Relaxed structures: Fm-3m NdTe(100) on Fm-3m TiN(100)

4 cells of NdTe(100) on 9 of TiN(100), with [01-1] along [011]; the film is strained by +0.2% and +0.2% in the plane and +0.2% along its normal. The learned potential PET-MAD placed the film on the substrate, for up to three pairs of terminations. DFT then relaxed up to 6 Å on each side of the interface, with the rest of the substrate held and the rest of the film rigid, and the same atoms of each slab alone.

The interface (54 N, 16 Nd, 16 Te and 54 Ti atoms), relaxed in r2SCAN+rVV10:
140
Lattice="8.9787 0 0 0 8.9787 0 0 0 38.4" pbc="T T F"
N 0.001 0 7.405
N 2.994 0 7.405
N 5.987 0 7.405
N 0.001 2.993 7.405
N 2.994 2.993 7.405
N 5.987 2.993 7.405
N 0.001 5.985 7.405
N 2.994 5.985 7.405
N 5.987 5.985 7.405
Ti 1.496 1.494 7.587
Ti 4.489 1.494 7.587
Ti 7.482 1.494 7.587
Ti 1.496 4.487 7.587
Ti 4.489 4.487 7.587
Ti 7.482 4.487 7.587
Ti 1.496 7.48 7.587
Ti 4.489 7.48 7.587
Ti 7.482 7.48 7.587
N 1.496 1.495 9.568
N 4.489 1.495 9.568
N 7.482 1.495 9.568
Ti 2.991 2.991 9.588
Ti 5.984 2.991 9.588
Ti 8.976 2.991 9.588
N 1.496 4.488 9.568
N 4.489 4.488 9.568
N 7.482 4.488 9.568
Ti 2.991 5.984 9.588
Ti 5.984 5.984 9.588
Ti 8.976 5.984 9.588
N 1.496 7.481 9.568
N 4.489 7.481 9.568
N 7.482 7.481 9.568
Ti 2.991 8.977 9.588
Ti 5.984 8.977 9.588
Ti 8.976 8.977 9.588
Ti 1.494 1.496 11.668
Ti 4.487 1.496 11.668
Ti 7.48 1.496 11.668
N -0.001 2.992 11.698
N 2.992 2.992 11.698
N 5.985 2.992 11.698
Ti 1.494 4.489 11.668
Ti 4.487 4.489 11.668
Ti 7.48 4.489 11.668
N -0.001 5.984 11.698
N 2.992 5.984 11.698
N 5.985 5.984 11.698
Ti 1.494 7.482 11.668
Ti 4.487 7.482 11.668
Ti 7.48 7.482 11.668
N -0.001 8.977 11.698
N 2.992 8.977 11.698
N 5.985 8.977 11.698
N 7.481 1.495 13.729
N 7.481 4.489 13.729
N 1.498 1.489 13.773
N 4.484 1.49 13.77
Ti 0.002 2.992 13.772
Ti 2.991 2.992 13.812
Ti 5.982 2.992 13.769
N 1.498 4.495 13.773
N 4.484 4.495 13.77
Ti 2.99 5.988 13.828
Ti 5.984 5.99 13.808
Ti 8.977 5.99 13.811
N 1.501 7.482 13.803
N 4.481 7.482 13.801
N 7.481 7.481 13.767
Ti 2.99 8.975 13.829
Ti 5.984 8.973 13.808
Ti 8.977 8.973 13.811
Ti 7.485 1.439 15.783
N 5.99 2.993 15.82
N 8.97 2.993 15.826
Ti 7.485 4.548 15.784
N 5.964 0.001 15.903
Ti 1.527 1.489 15.879
Ti 4.45 1.485 15.873
N 2.991 2.993 15.895
Ti 1.526 4.497 15.88
Ti 4.451 4.501 15.873
N 0.019 5.988 15.91
N 5.963 5.985 15.904
Ti 7.478 7.482 15.876
N 0.019 8.976 15.91
N 2.989 6.001 15.973
Ti 1.498 7.482 15.974
Ti 4.484 7.482 15.968
N 2.989 8.963 15.973
Ti 6.051 2.993 17.741
Ti 8.905 2.993 17.75
Ti 6.025 0.072 17.878
Ti 8.926 0.068 17.891
N 7.478 1.524 17.907
Ti 2.999 2.993 17.88
N 7.478 4.462 17.907
Ti 6.026 5.914 17.88
Ti 8.926 5.918 17.892
Ti 2.996 0.071 18.034
Ti 2.996 5.916 18.035
N 1.459 1.546 18.113
N 4.525 1.546 18.106
N 1.459 4.44 18.115
N 4.525 4.44 18.107
N 7.473 7.482 18.07
N 1.452 7.483 18.248
N 4.529 7.483 18.23
Nd 1.057 2.999 20.517
Nd 4.996 2.999 20.532
Nd 0.802 7.487 20.685
Nd 5.274 7.487 20.652
Te 7.529 0.8 21.032
Te 7.529 5.197 21.031
Te 3.034 0.63 21.14
Te 3.034 5.367 21.141
Te 0.812 3 24.015
Te 5.261 3 24.01
Te 0.772 7.489 24.095
Te 5.3 7.489 24.084
Nd 7.526 0.777 24.207
Nd 7.526 5.222 24.208
Nd 3.036 0.728 24.273
Nd 3.036 5.271 24.274
Te 3.036 0.754 27.26
Te 7.526 0.754 27.26
Te 3.036 5.244 27.26
Te 7.526 5.244 27.26
Nd 0.79 2.999 27.439
Nd 5.28 2.999 27.439
Nd 0.79 7.488 27.439
Nd 5.28 7.488 27.439
Nd 3.04 0.758 30.351
Nd 7.529 0.758 30.351
Nd 3.04 5.247 30.351
Nd 7.529 5.247 30.351
Te 0.794 3.001 30.8
Te 5.284 3.001 30.8
Te 0.794 7.49 30.8
Te 5.284 7.49 30.8

The strained slab of Fm-3m NdTe(100) alone (16 Nd and 16 Te atoms), relaxed in r2SCAN+rVV10:
32
Lattice="8.9787 0 0 0 8.9787 0 0 0 24" pbc="T T F"
Te 3.033 0.771 7.038
Te 7.523 0.771 7.038
Te 3.033 5.26 7.038
Te 7.523 5.26 7.038
Nd 0.789 3.016 7.585
Nd 5.278 3.016 7.585
Nd 0.789 7.505 7.585
Nd 5.278 7.505 7.585
Nd 3.033 0.769 10.295
Nd 7.522 0.769 10.295
Nd 3.033 5.258 10.295
Nd 7.522 5.258 10.295
Te 0.788 3.014 10.597
Te 5.277 3.014 10.597
Te 0.788 7.503 10.597
Te 5.277 7.503 10.597
Te 3.033 0.771 13.54
Te 7.522 0.771 13.54
Te 3.033 5.26 13.54
Te 7.522 5.26 13.54
Nd 0.787 3.015 13.72
Nd 5.277 3.015 13.72
Nd 0.787 7.504 13.72
Nd 5.277 7.504 13.72
Nd 3.037 0.774 16.632
Nd 7.526 0.774 16.632
Nd 3.037 5.264 16.632
Nd 7.526 5.264 16.632
Te 0.791 3.017 17.081
Te 5.281 3.017 17.081
Te 0.791 7.507 17.081
Te 5.281 7.507 17.081
